Relaxed structures from a DFT study of these cases:
- bis(cyclopentadienyl)dimethylhafnium adsorbed on a full inhibitor layer of trimethoxy(propyl)silane (bound by Si(nPr)(OMe)3 + H* → SiC5H13O2* + CH4O; 2.5 per nm²) on amorphous HfO2 with 6.7 OH per nm²
- the reaction O-H* + HfCp2Me2 → O-Hf(C5H5)2Me* + CH4 (HfCp2Me2 = bis(cyclopentadienyl)dimethylhafnium) at a full inhibitor layer of trimethoxy(propyl)silane (bound by Si(nPr)(OMe)3 + H* → SiC5H13O2* + CH4O; 2.5 per nm²) on amorphous HfO2 with 6.7 OH per nm²
- the reaction O-H* + HfCp2Me2 → O-Hf(C5H5)Me2* + CpH (HfCp2Me2 = bis(cyclopentadienyl)dimethylhafnium) at a full inhibitor layer of trimethoxy(propyl)silane (bound by Si(nPr)(OMe)3 + H* → SiC5H13O2* + CH4O; 2.5 per nm²) on amorphous HfO2 with 6.7 OH per nm²
- bis(cyclopentadienyl)dimethylhafnium adsorbed on a full inhibitor layer of trimethoxy(propyl)silane (bound by Si(nPr)(OMe)3 + H* → SiC5H13O2* + CH4O; 2.5 per nm²), less one molecule per cell, on amorphous HfO2 with 6.7 OH per nm²
- the reaction O-H* + HfCp2Me2 → O-Hf(C5H5)2Me* + CH4 (HfCp2Me2 = bis(cyclopentadienyl)dimethylhafnium) at a full inhibitor layer of trimethoxy(propyl)silane (bound by Si(nPr)(OMe)3 + H* → SiC5H13O2* + CH4O; 2.5 per nm²), less one molecule per cell, on amorphous HfO2 with 6.7 OH per nm²
- the reaction O-[C5H13O2Si]* + HfCp2Me2 → O-Hf(C5H5)2Me* + [C5H13O2Si]Me* (HfCp2Me2 = bis(cyclopentadienyl)dimethylhafnium) at a full inhibitor layer of trimethoxy(propyl)silane (bound by Si(nPr)(OMe)3 + H* → SiC5H13O2* + CH4O; 2.5 per nm²), less one molecule per cell, on amorphous HfO2 with 6.7 OH per nm²
- the reaction O-H* + HfCp2Me2 → O-Hf(C5H5)Me2* + CpH (HfCp2Me2 = bis(cyclopentadienyl)dimethylhafnium) at a full inhibitor layer of trimethoxy(propyl)silane (bound by Si(nPr)(OMe)3 + H* → SiC5H13O2* + CH4O; 2.5 per nm²), less one molecule per cell, on amorphous HfO2 with 6.7 OH per nm²

They can include metastable forms and reference structures, such as a clean host or a free molecule. Learned potentials proposed many of the starting structures, and made any amorphous part.

A slab (C22H54Hf29O67Si2), relaxed in r2SCAN+rVV10 with the first 49 atoms held:
174
Lattice="11.0452 0 0 -0.3012 10.8186 0 0 0 32.5" pbc="T T F"
H 3.936 6.808 6
O 4.147 7.473 6.655
H 0.503 1.544 7.021
H 2.618 3.776 7.005
O 1.034 0.885 7.479
O 1.971 3.436 7.627
H 6.892 8.544 7.691
O 1.544 9.102 7.869
O 9.528 8.735 8.066
Hf 3.057 7.979 8.209
H 4.377 10.627 8.22
O 2.018 6.307 8.3
O 4.565 9.685 8.312
O 6.901 8.257 8.61
Hf -0.088 9.996 8.559
O 10.165 4.413 8.75
Hf 2.333 1.742 8.914
O 4.261 1.958 8.916
Hf 1.026 4.792 8.981
H 6.879 6.044 8.958
O 9.872 0.572 9.287
O 6.962 5.309 9.578
O 7.571 2.533 9.751
Hf 8.725 8.243 9.782
O 1.72 0.124 9.932
Hf 5.617 9.168 10.042
O 1.548 3.061 10.13
Hf 8.717 4.309 10.109
O 3.958 7.954 10.117
Hf 5.618 2.347 10.356
O 9.403 6.454 10.389
O 10.53 9.066 10.431
O 5.564 0.263 10.567
Hf 8.797 1.012 10.78
O 7.66 9.826 10.836
O 0.983 5.385 10.872
O 5.046 4.194 10.951
O 6.887 7.56 10.973
O 9.74 2.813 11.216
Hf 6.206 5.764 11.69
O 1.466 8.172 11.661
Hf 0.733 10.249 11.7
Hf -0.152 6.857 11.828
Hf 0.517 3.438 11.92
O 7.726 4.499 11.956
O 4.279 2.079 12.061
O 6.846 1.814 12.203
Hf 3.387 7.977 12.179
O 5.192 9.052 12.168
O 9.962 0.164 12.265
O 0.986 1.476 12.344
O 4.175 6.116 12.327
Hf 5.16 0.307 12.646
O 10.291 5.03 12.587
O 2.811 10.175 12.557
Hf 4.01 4.003 12.741
Hf 7.383 8.69 12.748
O 9.411 8.105 12.765
O 2.085 3.846 13.168
O 6.79 6.865 13.481
O 6.677 10.455 13.498
Hf 7.47 3.131 13.629
O 5.75 4.23 13.595
O 0.462 9.914 13.724
O 0.394 6.86 13.893
Hf 10.794 1.071 13.995
O 8.859 1.731 14.245
O -0.069 3.153 14.242
O 3.015 8.113 14.24
O 4.405 0.279 14.537
Hf 10.202 5.144 14.569
Hf 10.158 8.605 14.717
Hf 2.272 10.096 14.72
O 8.282 4.665 14.824
H 5.761 4.958 14.81
O 7.971 8.788 14.827
O 3.182 5.181 14.99
Hf 7.923 0.137 15.135
O 1.574 1.222 15.099
O 6.578 1.88 15.166
Hf 1.872 3.321 15.181
O 3.88 2.841 15.397
Hf 1.91 6.803 15.357
O 9.646 10.533 15.404
Hf 7.388 6.76 15.45
O 9.45 6.86 15.556
O 5.825 5.406 15.733
O 0.726 5.059 15.831
O 0.96 8.585 15.849
Hf 4.978 1.307 16.203
O 6.235 7.994 16.613
Hf 4.204 4.712 16.74
O 3.081 10.441 16.661
O 6.266 10.633 16.667
H 6.15 9.637 16.775
O 2.956 6.486 17.173
H 5.607 7.537 17.187
H 7.994 3.355 17.325
O 2.339 3.669 17.292
O 5.148 2.984 17.523
H 1.653 4.293 17.562
H 9.856 5.353 17.589
O 7.868 5.977 17.685
H 0.184 9.765 17.686
H 3.226 7.203 17.769
H 9.617 7.031 18.096
C 9.227 6.017 18.18
H 10.198 0.959 18.256
H 5.692 3.123 18.313
O 5.252 5.624 18.299
Si 3.003 10.329 18.255
C 8.057 3.114 18.391
O 4.557 0.568 18.55
H 1.617 1.13 18.463
H 7.805 2.061 18.532
H 9.076 3.276 18.747
C 0.169 10.135 18.715
Si 6.746 5.48 18.847
O 3.394 8.814 18.778
H 9.043 10.322 18.769
C 10.236 0.111 18.947
C 1.727 0.161 18.974
O 7.138 3.897 19.163
H 1.693 5.624 19.233
H 9.26 5.699 19.223
H 6.396 0.059 19.32
H 0.611 3.16 19.375
H 7.939 8.189 19.434
H 0.182 9.245 19.357
H 6.21 8.345 19.548
C 5.484 0.575 19.63
H 2.995 2.665 19.692
H 5.708 1.608 19.902
C 0.946 5.294 19.942
H 1.822 0.4 20.04
H 10.182 0.504 19.967
C 0.368 3.997 20.013
H 3.036 7.307 20.126
C 7.091 8.004 20.103
C 3.246 8.378 20.128
H 4.138 5.01 20.216
C 6.978 6.5 20.384
H 5.064 0.079 20.509
H 2.425 8.896 20.632
C 3.318 2.993 20.669
H 4.172 8.545 20.684
C 3.921 4.245 20.948
H 7.856 6.16 20.944
C 0.354 6.085 20.952
H 6.117 6.31 21.037
C 10.466 4 21.062
H 0.591 7.114 21.174
H 7.375 9.89 21.161
H 9.868 3.16 21.379
C 7.264 8.824 21.375
C 10.467 5.284 21.649
C 3.228 2.277 21.883
H 8.153 8.502 21.923
H 2.787 1.301 22.023
H 6.408 8.701 22.045
Hf 1.717 4.281 22.087
C 4.222 4.287 22.331
H 9.889 5.587 22.508
C 3.786 3.077 22.909
H 4.68 5.109 22.857
H 2.631 6.843 22.994
H 0.407 1.968 23.16
C 2.069 6.022 23.456
C 0.7 2.941 23.57
H 1.121 6.445 23.805
H 3.838 2.818 23.955
H 10.832 3.408 23.952
H 2.639 5.712 24.339
H 1.351 2.735 24.426

A slab (C22H54Hf29O67Si2), relaxed in r2SCAN+rVV10 with the first 49 atoms held:
174
Lattice="11.0452 0 0 -0.3012 10.8186 0 0 0 32.5" pbc="T T F"
H 3.936 6.808 6
O 4.147 7.473 6.655
H 0.503 1.544 7.021
H 2.618 3.776 7.005
O 1.034 0.885 7.479
O 1.971 3.436 7.627
H 6.892 8.544 7.691
O 1.544 9.102 7.869
O 9.528 8.735 8.066
Hf 3.057 7.979 8.209
H 4.377 10.627 8.22
O 2.018 6.307 8.3
O 4.565 9.685 8.312
O 6.901 8.257 8.61
Hf -0.088 9.996 8.559
O 10.165 4.413 8.75
Hf 2.333 1.742 8.914
O 4.261 1.958 8.916
Hf 1.026 4.792 8.981
H 6.879 6.044 8.958
O 9.872 0.572 9.287
O 6.962 5.309 9.578
O 7.571 2.533 9.751
Hf 8.725 8.243 9.782
O 1.72 0.124 9.932
Hf 5.617 9.168 10.042
O 1.548 3.061 10.13
Hf 8.717 4.309 10.109
O 3.958 7.954 10.117
Hf 5.618 2.347 10.356
O 9.403 6.454 10.389
O 10.53 9.066 10.431
O 5.564 0.263 10.567
Hf 8.797 1.012 10.78
O 7.66 9.826 10.836
O 0.983 5.385 10.872
O 5.046 4.194 10.951
O 6.887 7.56 10.973
O 9.74 2.813 11.216
Hf 6.206 5.764 11.69
O 1.466 8.172 11.661
Hf 0.733 10.249 11.7
Hf -0.152 6.857 11.828
Hf 0.517 3.438 11.92
O 7.726 4.499 11.956
O 4.279 2.079 12.061
O 6.846 1.814 12.203
Hf 3.387 7.977 12.179
O 5.192 9.052 12.168
O 9.961 0.164 12.266
O 0.986 1.476 12.343
O 4.176 6.118 12.33
Hf 5.159 0.307 12.647
O 10.291 5.03 12.588
O 2.809 10.176 12.558
Hf 4.012 4.003 12.744
Hf 7.384 8.69 12.747
O 9.412 8.105 12.766
O 2.085 3.849 13.165
O 6.789 6.867 13.483
O 6.678 10.454 13.495
Hf 7.47 3.132 13.627
O 5.753 4.234 13.595
O 0.461 9.913 13.724
O 0.393 6.862 13.893
Hf 10.795 1.07 13.994
O 8.861 1.732 14.244
O -0.068 3.153 14.241
O 3.018 8.113 14.241
O 4.407 0.267 14.54
Hf 10.202 5.145 14.569
Hf 10.159 8.605 14.72
Hf 2.27 10.095 14.724
O 8.282 4.666 14.827
H 5.761 4.961 14.814
O 7.973 8.789 14.826
O 3.185 5.181 14.985
Hf 7.924 0.138 15.131
O 1.576 1.221 15.094
O 6.577 1.879 15.157
Hf 1.874 3.319 15.176
O 3.884 2.839 15.383
Hf 1.912 6.801 15.352
O 9.648 10.533 15.407
Hf 7.388 6.76 15.45
O 9.451 6.86 15.561
O 5.824 5.41 15.737
O 0.726 5.061 15.829
O 0.965 8.586 15.849
Hf 4.979 1.309 16.197
O 6.246 7.995 16.622
Hf 4.201 4.711 16.743
O 3.075 10.461 16.673
O 6.273 10.635 16.665
H 6.158 9.639 16.776
O 2.953 6.485 17.17
H 5.621 7.543 17.201
H 7.967 3.37 17.301
O 2.34 3.671 17.275
O 5.153 2.983 17.51
H 1.661 4.303 17.545
H 9.855 5.371 17.593
O 7.863 5.975 17.701
H 3.25 7.217 17.733
H 0.185 9.981 17.654
H 9.601 7.039 18.126
C 9.221 6.019 18.195
H 5.657 3.108 18.327
O 5.248 5.618 18.307
Si 3.056 10.303 18.264
C 8.05 3.112 18.362
O 4.594 0.562 18.547
H 7.8 2.055 18.488
H 10.272 1.028 18.73
H 9.075 3.269 18.701
O 3.516 8.783 18.725
C 0.229 10.126 18.736
H 1.727 1.109 18.76
Si 6.739 5.462 18.852
H 9.111 10.316 18.915
C 1.814 0.067 19.099
C 10.321 0.04 19.197
O 7.146 3.882 19.164
H 1.676 5.726 19.233
H 9.258 5.685 19.233
H 0.255 9.118 19.17
H 0.786 3.195 19.277
H 6.403 0.055 19.39
H 7.906 8.187 19.525
C 5.493 0.604 19.646
H 6.17 8.302 19.595
H 5.734 1.645 19.87
C 0.468 3.986 19.939
C 0.951 5.317 19.924
H 3.193 3.002 19.98
H 3.607 7.193 20.006
C 3.332 8.25 20.034
H 1.947 0.123 20.188
C 7.044 7.968 20.165
H 10.31 0.182 20.282
H 4.001 4.53 20.252
C 6.96 6.456 20.409
H 2.289 8.345 20.352
H 5.039 0.162 20.538
C 3.51 3.696 20.767
H 3.976 8.755 20.76
C 10.591 3.863 21
C 0.328 6.015 20.982
H 7.839 6.119 20.968
H 6.095 6.235 21.047
H 0.475 7.053 21.236
H 10.057 2.967 21.274
H 7.256 9.834 21.275
H 4.281 3.201 21.371
C 7.161 8.762 21.46
C 10.513 5.112 21.658
H 1.085 1.577 21.888
H 8.039 8.445 22.029
Hf 1.79 4.284 22.069
H 6.286 8.604 22.098
H 9.896 5.341 22.514
H 4.637 5.563 22.654
H 2.566 7.273 22.706
C 1.292 2.208 22.76
C 3.723 5.438 23.214
C 2.625 6.328 23.224
H 2.136 1.766 23.302
H 0.418 2.137 23.417
C 3.399 4.336 24.031
C 1.624 5.774 24.065
H 4.015 3.464 24.19
H 0.667 6.22 24.289
C 2.107 4.545 24.562
H 1.573 3.868 25.211

A slab (C22H54Hf29O67Si2), relaxed in r2SCAN+rVV10 with the first 49 atoms held:
174
Lattice="11.0452 0 0 -0.3012 10.8186 0 0 0 32.5" pbc="T T F"
H 3.936 6.808 6
O 4.147 7.473 6.655
H 0.503 1.544 7.021
H 2.618 3.776 7.005
O 1.034 0.885 7.479
O 1.971 3.436 7.627
H 6.892 8.544 7.691
O 1.544 9.102 7.869
O 9.528 8.735 8.066
Hf 3.057 7.979 8.209
H 4.377 10.627 8.22
O 2.018 6.307 8.3
O 4.565 9.685 8.312
O 6.901 8.257 8.61
Hf -0.088 9.996 8.559
O 10.165 4.413 8.75
Hf 2.333 1.742 8.914
O 4.261 1.958 8.916
Hf 1.026 4.792 8.981
H 6.879 6.044 8.958
O 9.872 0.572 9.287
O 6.962 5.309 9.578
O 7.571 2.533 9.751
Hf 8.725 8.243 9.782
O 1.72 0.124 9.932
Hf 5.617 9.168 10.042
O 1.548 3.061 10.13
Hf 8.717 4.309 10.109
O 3.958 7.954 10.117
Hf 5.618 2.347 10.356
O 9.403 6.454 10.389
O 10.53 9.066 10.431
O 5.564 0.263 10.567
Hf 8.797 1.012 10.78
O 7.66 9.826 10.836
O 0.983 5.385 10.872
O 5.046 4.194 10.951
O 6.887 7.56 10.973
O 9.74 2.813 11.216
Hf 6.206 5.764 11.69
O 1.466 8.172 11.661
Hf 0.733 10.249 11.7
Hf -0.152 6.857 11.828
Hf 0.517 3.438 11.92
O 7.726 4.499 11.956
O 4.279 2.079 12.061
O 6.846 1.814 12.203
Hf 3.387 7.977 12.179
O 5.192 9.052 12.168
O 9.965 0.164 12.263
O 0.988 1.478 12.344
O 4.174 6.117 12.327
Hf 5.164 0.307 12.648
O 10.296 5.031 12.592
O 2.811 10.177 12.558
Hf 4.007 4.001 12.731
O 9.415 8.104 12.768
Hf 7.386 8.686 12.75
O 2.083 3.844 13.174
O 6.79 6.865 13.48
O 6.683 10.452 13.496
Hf 7.467 3.132 13.631
O 5.743 4.223 13.589
O 0.46 9.914 13.724
O 0.39 6.861 13.9
Hf 10.796 1.073 13.995
O 8.861 1.731 14.238
O 3.017 8.114 14.242
O -0.072 3.157 14.251
O 4.41 0.281 14.54
Hf 10.206 5.146 14.575
Hf 10.158 8.602 14.727
Hf 2.272 10.1 14.717
O 8.273 4.684 14.805
H 5.718 4.991 14.783
O 7.976 8.78 14.827
O 3.173 5.183 15
Hf 7.927 0.136 15.132
O 1.573 1.229 15.097
O 6.58 1.872 15.15
Hf 1.871 3.33 15.187
O 3.876 2.844 15.419
Hf 7.399 6.737 15.449
Hf 1.904 6.811 15.361
O 9.647 10.534 15.402
O 9.461 6.858 15.59
O 5.779 5.451 15.697
O 0.73 5.061 15.837
O 0.961 8.594 15.852
Hf 4.986 1.325 16.201
Hf 4.207 4.73 16.744
O 6.316 7.953 16.682
O 3.066 10.464 16.659
O 6.278 10.637 16.673
H 6.175 9.65 16.809
O 2.927 6.496 17.186
H 5.652 7.494 17.214
O 2.353 3.674 17.307
H 9.209 4.205 17.345
O 5.235 3.029 17.498
H 0.145 10.17 17.518
H 1.665 4.297 17.575
O 7.801 5.696 17.643
H 9.866 5.842 17.645
H 3.222 7.204 17.777
C 9.096 5.127 17.924
H 10.284 1.419 18.194
H 5.822 3.143 18.265
O 5.207 5.73 18.289
Si 2.966 10.414 18.253
O 4.563 0.615 18.509
H 1.735 1.356 18.457
H 9.011 10.802 18.532
C 0.116 10.463 18.57
C 10.231 0.512 18.804
O 3.297 8.914 18.843
C 1.725 0.364 18.933
Si 6.676 5.561 18.886
H 9.191 4.883 18.983
H 7.838 8.368 18.972
H 0.032 9.529 19.139
H 6.503 0.566 19.166
H 1.589 5.697 19.17
H 0.834 3.127 19.445
O 6.865 4.011 19.45
H 6.181 8.557 19.463
C 5.496 0.655 19.58
H 3.302 3.082 19.77
C 7.166 8.241 19.826
H 10.147 0.817 19.853
C 0.88 5.313 19.892
H 1.789 0.551 20.014
C 0.478 3.959 20.033
H 5.392 1.596 20.12
H 2.623 7.477 20.149
C 7.123 6.763 20.231
C 3.035 8.485 20.175
H 4.057 5.583 20.288
H 5.029 10.642 20.269
H 8.11 6.477 20.62
H 7.736 2.648 20.697
C 3.547 3.472 20.749
H 2.319 9.139 20.682
H 7.656 10.184 20.69
C 7.151 3.568 20.766
C 0.173 6.077 20.847
H 3.966 8.465 20.75
C 3.933 4.807 21.029
H 0.268 7.14 21.01
C 7.615 9.131 20.979
C 10.568 3.895 21.071
H 6.427 6.625 21.069
H 6.227 3.37 21.313
H 7.736 4.308 21.318
H 8.613 8.844 21.321
H 10.093 3 21.438
C 10.387 5.2 21.581
H 6.939 9.04 21.835
C 3.534 2.762 21.97
H 3.25 1.728 22.104
Hf 1.725 4.524 22.105
C 4.185 4.908 22.418
H 9.766 5.474 22.421
H 4.494 5.797 22.945
C 3.928 3.649 23.001
H 2.228 7.219 22.956
H 0.76 2.065 23.2
C 1.772 6.337 23.424
C 0.887 3.079 23.598
H 0.766 6.632 23.739
H 10.947 3.405 23.949
H 3.991 3.409 24.051
H 2.355 6.13 24.329
H 1.54 2.992 24.472

A slab (C10H38Hf28O67Si2), relaxed in r2SCAN+rVV10 with the first 49 atoms held:
145
Lattice="11.0452 0 0 -0.3012 10.8186 0 0 0 30" pbc="T T F"
H 3.936 6.808 6
O 4.147 7.473 6.655
H 0.503 1.544 7.021
H 2.618 3.776 7.005
O 1.034 0.885 7.479
O 1.971 3.436 7.627
H 6.892 8.544 7.691
O 1.544 9.102 7.87
O 9.528 8.735 8.066
Hf 3.057 7.979 8.209
H 4.377 10.627 8.22
O 2.018 6.307 8.3
O 4.565 9.685 8.312
O 6.901 8.257 8.61
Hf -0.088 9.996 8.559
O 10.165 4.413 8.75
Hf 2.333 1.742 8.914
O 4.261 1.958 8.916
Hf 1.026 4.792 8.981
H 6.879 6.044 8.958
O 9.872 0.572 9.287
O 6.962 5.309 9.578
O 7.571 2.533 9.751
Hf 8.725 8.243 9.782
O 1.72 0.124 9.932
Hf 5.617 9.168 10.042
O 1.548 3.061 10.13
Hf 8.717 4.309 10.109
O 3.958 7.954 10.117
Hf 5.618 2.347 10.356
O 9.403 6.454 10.389
O 10.53 9.066 10.431
O 5.564 0.263 10.567
Hf 8.797 1.012 10.78
O 7.66 9.826 10.836
O 0.983 5.385 10.872
O 5.046 4.194 10.951
O 6.887 7.56 10.973
O 9.74 2.813 11.216
Hf 6.206 5.764 11.69
O 1.466 8.172 11.661
Hf 0.733 10.249 11.7
Hf -0.152 6.857 11.828
Hf 0.517 3.438 11.92
O 7.726 4.499 11.956
O 4.279 2.079 12.061
O 6.846 1.814 12.203
Hf 3.387 7.977 12.179
O 5.192 9.052 12.168
O 9.959 0.163 12.267
O 0.983 1.475 12.342
O 4.175 6.116 12.328
Hf 5.159 0.308 12.646
O 10.291 5.029 12.587
O 2.81 10.176 12.557
Hf 4.01 4.005 12.743
Hf 7.384 8.691 12.746
O 9.412 8.103 12.766
O 2.084 3.839 13.17
O 6.787 6.866 13.483
O 6.678 10.454 13.495
Hf 7.468 3.131 13.629
O 5.748 4.228 13.602
O 0.461 9.911 13.723
O 0.392 6.859 13.893
Hf 10.795 1.071 13.994
O 8.86 1.732 14.245
O -0.07 3.154 14.247
O 3.02 8.111 14.238
O 4.408 0.271 14.538
Hf 10.204 5.144 14.568
Hf 10.161 8.602 14.719
Hf 2.271 10.098 14.72
O 8.279 4.672 14.823
H 5.756 4.963 14.821
O 7.971 8.785 14.825
O 3.186 5.167 14.986
Hf 7.923 0.137 15.131
O 1.574 1.221 15.093
O 6.579 1.872 15.158
Hf 1.872 3.324 15.187
O 3.88 2.833 15.413
Hf 1.92 6.798 15.351
Hf 7.39 6.756 15.445
O 9.647 10.53 15.404
O 9.451 6.858 15.569
O 5.819 5.417 15.741
O 0.726 5.061 15.831
O 0.966 8.579 15.846
Hf 4.98 1.304 16.204
O 6.267 7.987 16.64
O 3.07 10.464 16.665
O 6.274 10.629 16.669
Hf 4.206 4.701 16.752
H 6.167 9.632 16.782
O 2.979 6.49 17.149
H 5.627 7.539 17.205
O 2.35 3.669 17.292
O 5.194 2.978 17.512
H 8.165 3.368 17.515
H 1.683 4.287 17.615
H 9.874 5.419 17.615
H 0.192 9.989 17.56
O 7.864 5.942 17.729
H 3.242 7.206 17.747
H 9.557 7.076 18.144
C 9.217 6.043 18.218
H 5.715 3.109 18.317
O 5.239 5.594 18.335
Si 3.009 10.326 18.258
H 10.246 1.106 18.365
O 4.566 0.563 18.559
C 8.102 3.109 18.577
C 0.171 10.207 18.629
H 1.693 1.177 18.664
H 7.818 2.058 18.667
H 9.052 10.434 18.677
O 3.433 8.81 18.752
C 10.253 0.178 18.944
Si 6.727 5.472 18.888
C 1.752 0.141 19.027
H 9.08 3.24 19.046
H 0.14 9.233 19.132
H 6.096 10.735 19.242
O 7.121 3.899 19.253
H 9.271 5.716 19.26
H 7.756 8.256 19.417
C 5.528 0.472 19.6
H 6.033 8.313 19.644
H 5.828 1.479 19.897
H 10.189 0.442 20.004
H 3.404 7.199 20.007
C 3.144 8.258 20.036
H 1.842 0.215 20.118
C 6.966 8.021 20.138
H 2.084 8.365 20.283
C 6.949 6.512 20.415
H 4.811 10.783 20.474
H 3.743 8.739 20.815
H 7.857 6.225 20.957
H 6.118 6.269 21.09
H 7.229 9.914 21.19
C 7.172 8.844 21.404
H 8.101 8.558 21.904
H 6.357 8.683 22.115

A slab (C10H38Hf28O67Si2), relaxed in r2SCAN+rVV10 with the first 49 atoms held:
145
Lattice="11.0452 0 0 -0.3012 10.8186 0 0 0 30" pbc="T T F"
H 3.936 6.808 6
O 4.147 7.473 6.655
H 0.503 1.544 7.021
H 2.618 3.776 7.005
O 1.034 0.885 7.479
O 1.971 3.436 7.627
H 6.892 8.544 7.691
O 1.544 9.102 7.87
O 9.528 8.735 8.066
Hf 3.057 7.979 8.209
H 4.377 10.627 8.22
O 2.018 6.307 8.3
O 4.565 9.685 8.312
O 6.901 8.257 8.61
Hf -0.088 9.996 8.559
O 10.165 4.413 8.75
Hf 2.333 1.742 8.914
O 4.261 1.958 8.916
Hf 1.026 4.792 8.981
H 6.879 6.044 8.958
O 9.872 0.572 9.287
O 6.962 5.309 9.578
O 7.571 2.533 9.751
Hf 8.725 8.243 9.782
O 1.72 0.124 9.932
Hf 5.617 9.168 10.042
O 1.548 3.061 10.13
Hf 8.717 4.309 10.109
O 3.958 7.954 10.117
Hf 5.618 2.347 10.356
O 9.403 6.454 10.389
O 10.53 9.066 10.431
O 5.564 0.263 10.567
Hf 8.797 1.012 10.78
O 7.66 9.826 10.836
O 0.983 5.385 10.872
O 5.046 4.194 10.951
O 6.887 7.56 10.973
O 9.74 2.813 11.216
Hf 6.206 5.764 11.69
O 1.466 8.172 11.661
Hf 0.733 10.249 11.7
Hf -0.152 6.857 11.828
Hf 0.517 3.438 11.92
O 7.726 4.499 11.956
O 4.279 2.079 12.061
O 6.846 1.814 12.203
Hf 3.387 7.977 12.179
O 5.192 9.052 12.168
O 9.971 0.182 12.263
O 1.002 1.498 12.356
O 4.189 6.13 12.362
O 2.784 10.178 12.548
Hf 5.175 0.304 12.626
O 10.289 5.047 12.608
Hf 7.392 8.703 12.737
Hf 4.037 3.937 12.826
O 9.413 8.123 12.767
O 2.068 4.016 13.165
O 6.816 6.874 13.462
O 6.705 10.471 13.476
Hf 7.495 3.176 13.593
O 5.803 4.322 13.609
O 0.454 9.926 13.733
O 0.373 6.898 13.925
Hf 10.791 1.086 14.001
O -0.059 3.171 14.231
O 8.862 1.76 14.27
O 2.989 8.109 14.253
O 4.447 0.094 14.511
Hf 10.202 5.176 14.594
Hf 10.141 8.619 14.722
Hf 2.255 10.079 14.736
O 3.866 2.785 14.831
O 8.275 4.703 14.827
O 7.985 8.812 14.835
H 5.783 4.914 14.932
O 6.546 1.922 15.042
Hf 7.897 0.172 15.129
O 1.557 1.25 15.104
Hf 1.873 3.348 15.133
O 3.207 5.23 15.178
Hf 1.885 6.823 15.397
Hf 7.34 6.797 15.406
O 9.629 10.553 15.4
O 9.427 6.881 15.597
O 0.746 5.065 15.828
Hf 4.874 1.437 15.949
O 5.852 5.374 15.856
O 0.973 8.629 15.877
O 5.908 8.1 16.149
H 5.022 7.743 16.264
H 5.911 9.778 16.58
O 6.141 10.75 16.613
O 3.043 10.705 16.701
Hf 4.187 4.872 16.917
H 8.868 3.237 17.221
O 2.564 3.496 17.199
O 3.019 6.688 17.217
H 0.238 0.986 17.292
O 5.154 3.003 17.372
H 6.058 3.192 17.696
H 2.744 2.727 17.768
H 9.297 4.855 17.803
O 7.64 6.652 17.793
H 9.215 7.971 17.833
H 7.589 8.717 17.917
H 3.043 7.297 17.966
H 0.413 9.449 18.011
H 9.106 10.363 18.042
C 8.8 3.918 18.072
Si 2.556 10.54 18.239
C 0.154 0.694 18.342
C 8.213 7.887 18.254
O 7.419 4.131 18.371
H 9.077 1.219 18.477
O 5.224 5.595 18.526
H 5.165 8.549 18.46
C 0.758 10.303 18.602
C 9.745 0.375 18.664
O 3.389 1.18 18.832
Si 6.796 5.602 18.797
H 0.489 1.554 18.936
H 9.305 3.477 18.935
O 3.304 9.291 19.008
C 4.714 9.2 19.215
H 5.199 10.18 19.16
H 8.281 7.904 19.341
H 9.624 0.081 19.711
H 0.685 10.004 19.657
C 3.526 1.518 20.202
H 4.88 8.769 20.206
H 4.167 2.399 20.265
H 2.554 1.75 20.647
C 7.172 5.976 20.576
H 8.256 5.954 20.75
H 3.988 0.703 20.767
H 6.843 6.993 20.823
H 6.804 3.965 21.281
H 5.397 5.007 21.325
C 6.475 4.983 21.516
C 6.744 5.283 22.986
H 7.815 5.244 23.201
H 6.391 6.285 23.247
H 6.242 4.569 23.642
